Relaxed structures from a DFT study of the asymmetric 90° grain boundary (1 0 0)/(0 1 0) in MnP-type NiSi

They can include metastable forms and reference structures, such as a clean host or a free molecule. Learned potentials proposed many of the starting structures, and made any amorphous part.

A form of the boundary (138 Ni and 138 Si atoms), relaxed in r2SCAN:
276
Lattice="11.1379 0 -0.0013 5.5689 10.128 -0.0038 3.0271 -2.5677 29.215" pbc="T T T"
Ni 1.731 0.843 0.036
Ni 7.304 0.838 0.034
Ni 7.297 4.204 0.045
Ni 12.865 4.21 0.047
Ni 7.313 7.607 0.041
Ni 12.877 7.606 0.042
Si 5.099 0.818 0.917
Si 10.666 0.817 0.919
Si 5.092 4.236 0.908
Si 10.656 4.239 0.908
Si 5.124 7.601 0.903
Si 10.688 7.615 0.909
Si 2.269 2.507 1.624
Si 7.823 2.506 1.624
Si 7.891 5.954 1.626
Si 13.466 5.96 1.623
Si 7.898 9.256 1.648
Si 13.471 9.251 1.645
Ni 4.5 2.519 2.449
Ni 10.047 2.517 2.444
Ni 4.549 5.97 2.545
Ni 10.111 5.98 2.534
Ni 15.665 9.223 2.544
Ni 1.042 0.775 2.601
Ni 6.606 0.767 2.598
Ni 6.629 4.272 2.567
Ni 12.207 4.277 2.558
Ni 6.62 7.602 2.646
Ni 12.187 7.618 2.646
Ni 10.083 9.243 2.561
Si 3.296 4.249 3.321
Si 8.86 4.253 3.324
Si 8.812 0.817 3.409
Si 3.249 0.852 3.432
Si 8.808 7.592 3.515
Si 14.382 7.563 3.513
Si 6.013 2.52 4.086
Si 11.566 2.554 4.055
Si 6.048 5.949 4.32
Si 11.662 5.963 4.258
Si 6.028 9.19 4.318
Si 11.528 9.204 4.362
Ni 9.415 2.597 4.944
Ni 3.883 2.66 4.95
Ni 7.276 0.903 5.047
Ni 12.937 4.042 4.979
Ni 7.349 4.086 4.962
Ni 9.383 5.789 5.037
Ni 14.86 9.305 5.04
Ni 1.723 1.022 5.088
Ni 14.945 5.731 5.079
Ni 9.257 9.369 5.086
Ni 7.384 7.604 5.235
Ni 12.95 7.607 5.227
Si 10.584 0.836 5.704
Si 4.968 0.926 5.866
Si 10.939 4.424 6.018
Si 5.316 4.245 6.138
Si 7.809 2.67 6.658
Si 7.825 5.382 6.708
Si 9.261 7.463 6.75
Si 2.112 -0.583 6.829
Si 13.595 2.646 6.772
Si 13.344 5.302 6.781
Ni 5.763 6.405 6.85
Si 14.822 7.388 6.783
Si 13.333 9.453 6.787
Ni 11.342 6.463 6.898
Ni 11.036 8.914 6.884
Ni 16.568 8.926 6.921
Si 10.162 2.698 7.298
Ni 6.477 1.02 7.407
Ni 11.855 1.179 7.433
Ni 4.623 2.58 7.501
Ni 8.686 3.766 8.636
Si 4.755 5.395 8.62
Si 6.532 7.909 8.629
Si 12.107 7.934 8.637
Si 4.791 0.289 8.69
Ni 14.195 3.888 8.718
Si 10.312 5.453 8.654
Ni 8.132 6.292 8.736
Ni 14.374 8.744 8.7
Ni 8.8 8.751 8.678
Si 10.373 0.21 8.798
Ni 2.694 1.146 8.798
Si 6.597 2.796 8.813
Ni 13.717 6.342 8.752
Ni 8.32 1.149 8.878
Si 12.224 2.842 8.915
Si 2.026 -0.451 10.394
Si 7.58 -0.424 10.399
Ni 6.059 1.24 10.428
Ni 11.66 1.231 10.435
Si 3.841 2.18 10.371
Si 9.444 2.172 10.442
Ni 5.306 3.853 10.359
Ni 10.865 3.889 10.375
Si 7.528 4.685 10.371
Si 13.081 4.769 10.426
Ni 6.015 6.347 10.388
Ni 11.564 6.402 10.418
Si 9.378 7.23 10.402
Si 14.972 7.209 10.419
Ni 10.921 8.88 10.413
Ni 16.515 8.838 10.451
Si 4.757 0.332 12.083
Si 10.338 0.323 12.09
Ni 2.578 1.203 12.061
Ni 8.147 1.198 12.09
Si 6.603 2.873 12.053
Si 12.175 2.884 12.062
Ni 8.798 3.745 12.079
Ni 14.369 3.75 12.071
Si 10.326 5.418 12.089
Si 15.907 5.406 12.084
Ni 8.134 6.253 12.092
Ni 13.705 6.285 12.116
Si 6.623 7.91 12.109
Si 12.172 7.944 12.102
Ni 8.813 8.78 12.118
Ni 14.379 8.784 12.12
Si 3.815 2.161 13.744
Si 1.976 -0.373 13.762
Si 7.539 -0.374 13.769
Ni 6.02 1.296 13.754
Ni 11.597 1.296 13.756
Si 9.394 2.155 13.755
Ni 5.352 3.817 13.765
Ni 10.918 3.82 13.766
Si 7.551 4.672 13.768
Si 13.124 4.679 13.765
Ni 6.032 6.338 13.78
Ni 11.596 6.343 13.774
Si 9.395 7.199 13.783
Si 14.979 7.197 13.788
Ni 10.913 8.88 13.785
Ni 16.492 8.877 13.775
Ni 3.239 -1.326 15.439
Ni 8.817 -1.329 15.43
Si 4.751 0.354 15.426
Si 10.336 0.352 15.432
Ni 8.135 1.208 15.441
Ni 13.699 1.213 15.435
Si 12.179 2.879 15.447
Ni 8.812 3.731 15.449
Ni 14.378 3.734 15.45
Si 12.192 7.925 15.446
Si 6.606 2.872 15.45
Si 10.336 5.396 15.459
Si 15.915 5.39 15.471
Ni 8.134 6.255 15.459
Ni 13.711 6.255 15.461
Si 17.755 7.924 15.452
Ni 5.351 -1.233 17.094
Ni 10.917 -1.229 17.096
Si 7.558 -0.393 17.112
Si 13.107 -0.359 17.106
Ni 6.026 1.267 17.099
Ni 11.596 1.298 17.122
Si 3.823 2.145 17.13
Si 9.404 2.133 17.125
Ni 5.362 3.801 17.143
Ni 10.932 3.806 17.135
Ni 11.584 6.354 17.124
Si 9.392 7.228 17.125
Si 14.973 7.219 17.132
Si 7.555 4.667 17.153
Si 13.127 4.678 17.161
Ni 17.153 6.348 17.154
Ni 3.216 -1.287 18.764
Ni 8.809 -1.329 18.801
Si 4.759 0.342 18.796
Si 10.352 0.321 18.812
Ni 8.166 1.149 18.797
Ni 13.715 1.204 18.826
Si 6.649 2.782 18.789
Si 12.203 2.866 18.844
Ni 8.866 3.662 18.84
Si 10.287 5.379 18.773
Si 15.89 5.371 18.844
Ni 8.071 6.32 18.779
Ni 13.671 6.311 18.786
Si 12.15 7.975 18.816
Si 17.705 8.002 18.821
Ni 14.425 3.698 18.855
Si 7.507 4.709 20.299
Ni 11.41 6.402 20.337
Si 13.133 4.755 20.402
Ni 17.036 6.405 20.417
Si 9.357 7.341 20.417
Ni 5.357 -1.193 20.514
Ni 10.93 -1.2 20.536
Ni 6.014 1.209 20.463
Ni 11.598 1.259 20.478
Ni 5.536 3.663 20.496
Si 14.94 7.262 20.525
Si 7.624 -0.383 20.577
Si 13.198 -0.357 20.585
Si 9.419 2.098 20.561
Si 14.975 2.156 20.595
Ni 11.045 3.785 20.579
Ni 15.108 4.971 21.713
Ni 7.876 6.372 21.782
Ni 13.253 6.531 21.808
Si 9.568 4.853 21.917
Ni 3.162 -1.375 22.293
Ni 8.695 -1.363 22.331
Ni 8.388 1.088 22.317
Si 6.397 -1.901 22.428
Si 4.909 0.163 22.432
Ni 13.968 1.146 22.365
Si 6.387 2.25 22.433
Si 6.136 4.905 22.443
Si 17.619 8.134 22.385
Si 10.47 0.089 22.465
Si 11.905 2.169 22.506
Si 11.922 4.881 22.557
Si 14.415 3.306 23.076
Si 8.791 3.127 23.196
Si 14.763 6.625 23.349
Si 9.146 6.715 23.511
Ni 6.781 -0.056 23.988
Ni 12.347 -0.052 23.979
Ni 10.474 -1.818 24.128
Ni 4.785 1.82 24.136
Ni 18.007 6.529 24.126
Ni 4.871 -1.754 24.174
Ni 10.347 1.763 24.178
Ni 6.794 3.509 24.236
Ni 12.455 6.648 24.167
Ni 12.381 3.465 24.252
Ni 15.847 4.891 24.265
Ni 10.315 4.955 24.271
Si 8.203 -1.653 24.853
Si 13.702 -1.639 24.896
Si 13.683 1.602 24.895
Si 8.069 1.588 24.957
Si 13.718 5.031 25.129
Si 8.164 4.997 25.159
Si 5.348 -0.011 25.701
Si 10.922 -0.041 25.7
Si 10.919 6.735 25.805
Si 16.481 6.699 25.783
Si 10.87 3.298 25.891
Si 16.434 3.302 25.894
Ni 7.544 -0.066 26.569
Ni 13.11 -0.051 26.569
Ni 13.101 3.279 26.648
Ni 13.125 6.784 26.617
Ni 18.689 6.776 26.613
Ni 4.066 -1.672 26.67
Ni 9.647 -1.692 26.653
Ni 9.619 1.571 26.68
Ni 15.181 1.581 26.669
Ni 7.524 3.274 26.657
Ni 9.683 5.034 26.77
Ni 15.231 5.032 26.765
Si 6.259 -1.7 27.569
Si 11.832 -1.705 27.566
Si 6.264 1.591 27.591
Si 11.84 1.597 27.588
Si 11.908 5.045 27.59
Si 17.461 5.044 27.59
Si 9.042 -0.064 28.306
Si 14.606 -0.05 28.311
Si 9.074 3.312 28.307
Si 14.639 3.315 28.307
Si 9.064 6.734 28.296
Si 14.631 6.733 28.297
Ni 6.853 -0.055 29.172
Ni 12.417 -0.056 29.174
Ni 6.865 3.341 29.168
Ni 12.433 3.347 29.169
Ni 12.426 6.713 29.18
Ni 18 6.709 29.179

A form of the boundary (138 Ni and 138 Si atoms), relaxed in r2SCAN:
276
Lattice="11.1379 0 0.0005 5.5689 10.128 0.0053 2.9457 -2.7291 29.1898" pbc="T T T"
Ni 1.729 0.847 0.031
Ni 7.304 0.846 0.041
Ni 7.297 4.212 0.037
Ni 12.869 4.214 0.039
Ni 12.877 7.598 0.043
Ni 7.314 7.596 0.055
Si 5.099 0.819 0.905
Si 10.66 0.828 0.908
Si 5.093 4.235 0.919
Si 10.666 4.24 0.904
Si 5.122 7.592 0.914
Si 10.688 7.605 0.907
Si 2.273 2.511 1.62
Si 7.827 2.53 1.621
Si 7.898 5.942 1.641
Si 13.466 5.953 1.638
Si 7.898 9.255 1.64
Si 13.458 9.252 1.637
Ni 10.052 2.536 2.442
Ni 4.497 2.496 2.451
Ni 10.114 5.971 2.533
Ni 15.651 9.23 2.533
Ni 1.034 0.78 2.587
Ni 6.613 0.785 2.585
Ni 6.62 4.279 2.589
Ni 12.21 4.266 2.558
Ni 4.533 5.961 2.562
Ni 12.185 7.619 2.644
Ni 10.103 9.249 2.551
Ni 6.622 7.595 2.652
Si 3.233 0.81 3.404
Si 8.825 0.839 3.384
Si 3.314 4.204 3.357
Si 8.834 4.245 3.356
Si 8.839 7.627 3.508
Si 14.365 7.584 3.519
Si 5.995 2.51 4.085
Si 11.56 2.546 4.059
Si 11.71 5.949 4.248
Si 6.033 5.953 4.341
Si 5.979 9.219 4.29
Si 11.559 9.252 4.352
Ni 7.317 0.977 5.046
Ni 3.879 2.427 4.969
Ni 9.427 2.632 4.986
Ni 7.339 4.034 5.036
Ni 12.957 3.998 4.983
Ni 9.455 5.794 4.982
Ni 1.707 0.993 5.079
Ni 14.887 5.771 5.07
Ni 14.811 9.343 5.064
Ni 9.318 9.435 5.111
Ni 12.925 7.627 5.231
Ni 7.375 7.679 5.189
Si 10.58 0.847 5.712
Si 5.112 4.164 5.937
Si 10.954 4.401 6.01
Si 5.24 0.875 6.082
Si 7.754 5.731 6.443
Si 9.303 7.497 6.708
Si 14.739 7.486 6.747
Si 2.115 -0.58 6.841
Si 7.807 2.444 6.752
Si 2.461 2.591 6.774
Si 13.374 5.255 6.781
Ni 5.625 6.463 6.791
Si 7.666 -0.437 6.855
Ni 11.354 6.419 6.939
Ni 11.063 8.899 6.906
Ni 16.565 8.939 6.9
Si 10.175 2.7 7.327
Ni 11.848 1.159 7.44
Ni 4.637 2.475 7.506
Ni 6.559 4.279 7.628
Si 4.843 0.31 8.593
Si 10.249 5.321 8.632
Si 4.712 5.427 8.626
Si 6.515 7.863 8.601
Si 12.098 7.928 8.632
Ni 8.253 1.047 8.686
Ni 14.192 3.855 8.71
Ni 8.08 6.177 8.686
Ni 13.668 6.32 8.734
Ni 8.801 8.709 8.664
Ni 14.325 8.73 8.707
Si 10.371 0.148 8.779
Ni 2.699 1.088 8.788
Si 6.509 2.435 8.83
Ni 8.733 3.58 8.809
Si 12.232 2.785 8.933
Ni 5.294 3.791 10.316
Si 2.012 -0.502 10.371
Si 7.549 -0.466 10.409
Ni 11.619 1.164 10.434
Si 9.389 2.024 10.414
Si 3.803 2.13 10.382
Ni 10.837 3.787 10.39
Si 7.478 4.633 10.355
Si 13.034 4.707 10.41
Ni 5.984 6.31 10.397
Ni 11.513 6.339 10.372
Si 9.328 7.155 10.357
Si 14.943 7.174 10.402
Ni 10.882 8.826 10.376
Ni 16.5 8.79 10.44
Ni 6.001 1.139 10.514
Si 6.568 2.818 12.042
Ni 8.762 3.668 12.033
Si 4.688 0.248 12.108
Si 10.3 0.259 12.092
Ni 2.53 1.138 12.064
Ni 8.105 1.121 12.116
Si 12.141 2.816 12.061
Ni 14.332 3.691 12.062
Si 15.878 5.33 12.062
Si 10.291 5.355 12.061
Ni 8.099 6.188 12.074
Ni 13.671 6.221 12.09
Si 6.596 7.856 12.103
Si 12.122 7.872 12.071
Ni 8.773 8.702 12.097
Ni 14.344 8.717 12.111
Ni 5.98 1.225 13.749
Si 3.777 2.097 13.737
Ni 10.881 3.756 13.748
Si 7.524 4.595 13.743
Si 7.492 -0.456 13.765
Si 1.94 -0.441 13.752
Ni 11.558 1.232 13.756
Si 9.36 2.098 13.752
Ni 5.317 3.75 13.753
Si 13.085 4.616 13.751
Ni 5.997 6.266 13.761
Ni 11.558 6.275 13.759
Si 9.357 7.127 13.766
Si 14.944 7.129 13.771
Ni 10.872 8.805 13.771
Ni 16.454 8.81 13.763
Ni 3.2 -1.397 15.428
Ni 8.782 -1.392 15.42
Si 4.71 0.284 15.42
Si 10.297 0.287 15.425
Ni 8.096 1.138 15.432
Ni 13.657 1.147 15.43
Si 6.569 2.797 15.44
Si 12.13 2.818 15.448
Ni 8.773 3.658 15.443
Ni 14.336 3.664 15.437
Si 10.294 5.316 15.439
Ni 8.096 6.181 15.435
Ni 13.674 6.188 15.442
Si 12.162 7.869 15.426
Si 17.714 7.854 15.439
Si 15.877 5.317 15.454
Ni 5.31 -1.303 17.08
Ni 10.881 -1.288 17.094
Si 7.532 -0.458 17.12
Si 13.058 -0.443 17.088
Ni 5.983 1.192 17.101
Ni 11.555 1.225 17.117
Si 3.775 2.083 17.129
Si 9.363 2.059 17.13
Ni 5.322 3.722 17.129
Si 7.512 4.598 17.13
Si 13.086 4.595 17.149
Ni 11.549 6.292 17.075
Ni 17.124 6.276 17.127
Si 9.354 7.154 17.099
Si 14.966 7.165 17.083
Ni 10.892 3.745 17.158
Ni 13.653 6.275 18.677
Ni 3.154 -1.376 18.751
Ni 8.772 -1.413 18.815
Si 4.711 0.24 18.789
Si 10.326 0.258 18.834
Ni 8.141 1.074 18.819
Ni 13.67 1.103 18.793
Si 6.62 2.706 18.781
Si 12.176 2.78 18.836
Ni 8.817 3.626 18.801
Si 15.851 5.283 18.809
Si 10.265 5.389 18.777
Ni 8.034 6.249 18.757
Si 12.105 7.88 18.782
Si 17.641 7.915 18.82
Ni 14.36 3.623 18.875
Si 7.421 4.628 20.258
Ni 10.921 3.834 20.382
Si 13.145 4.978 20.361
Ni 16.955 6.326 20.402
Si 9.283 7.265 20.411
Ni 5.329 -1.317 20.484
Ni 10.853 -1.296 20.527
Ni 5.986 1.093 20.457
Ni 11.574 1.236 20.505
Ni 5.462 3.559 20.481
Ni 11.401 6.367 20.505
Si 7.556 -0.515 20.558
Si 13.139 -0.45 20.59
Si 14.942 1.987 20.565
Si 9.405 2.092 20.559
Si 14.811 7.103 20.598
Ni 13.095 3.135 21.563
Ni 15.017 4.938 21.685
Ni 7.805 6.255 21.751
Si 9.479 4.713 21.864
Ni 3.089 -1.526 22.291
Ni 8.591 -1.486 22.285
Ni 8.3 0.994 22.252
Si 11.988 7.85 22.336
Si 4.915 -0.073 22.444
Ni 14.028 0.95 22.4
Si 6.28 2.159 22.41
Si 17.193 4.822 22.417
Si 11.847 4.969 22.439
Si 17.539 7.994 22.35
Si 10.351 -0.083 22.483
Si 11.9 1.683 22.748
Si 14.413 6.539 23.109
Si 8.7 3.012 23.181
Si 14.541 3.249 23.254
Si 9.074 6.567 23.479
Ni 12.279 -0.266 24.002
Ni 6.729 -0.213 23.96
Ni 10.336 -2.022 24.08
Ni 4.843 -1.93 24.127
Ni 4.767 1.642 24.121
Ni 12.337 6.436 24.145
Ni 17.947 6.421 24.112
Ni 10.199 1.619 24.209
Ni 6.697 3.416 24.208
Ni 12.315 3.38 24.155
Ni 10.227 4.781 24.205
Ni 15.775 4.986 24.222
Si 8.095 -1.839 24.839
Si 13.675 -1.806 24.901
Si 7.944 1.464 24.943
Si 13.621 1.46 24.85
Si 8.094 4.867 25.132
Si 13.659 4.904 25.106
Si 5.289 -0.171 25.672
Si 10.815 -0.214 25.683
Si 10.82 3.169 25.835
Si 16.34 3.209 25.834
Si 10.829 6.575 25.807
Si 16.421 6.603 25.787
Ni 7.469 -0.206 26.547
Ni 13.032 -0.182 26.539
Ni 9.551 -1.836 26.64
Ni 15.12 1.452 26.629
Ni 7.443 3.147 26.633
Ni 13.034 3.134 26.602
Ni 13.041 6.628 26.606
Ni 18.62 6.633 26.604
Ni 4.003 -1.817 26.658
Ni 9.54 1.443 26.658
Ni 9.602 4.877 26.749
Ni 15.157 4.918 26.74
Si 11.756 1.471 27.55
Si 6.196 -1.839 27.554
Si 11.756 -1.842 27.551
Si 6.188 1.46 27.553
Si 11.827 4.884 27.57
Si 17.381 4.903 27.571
Si 8.966 -0.192 28.284
Si 14.532 -0.178 28.277
Si 8.988 3.173 28.287
Si 14.561 3.179 28.272
Si 8.994 6.586 28.283
Si 14.555 6.595 28.286
Ni 6.777 -0.184 29.148
Ni 12.34 -0.182 29.136
Ni 12.35 6.567 29.15
Ni 6.785 3.2 29.152
Ni 12.357 3.201 29.154
Ni 17.925 6.567 29.16
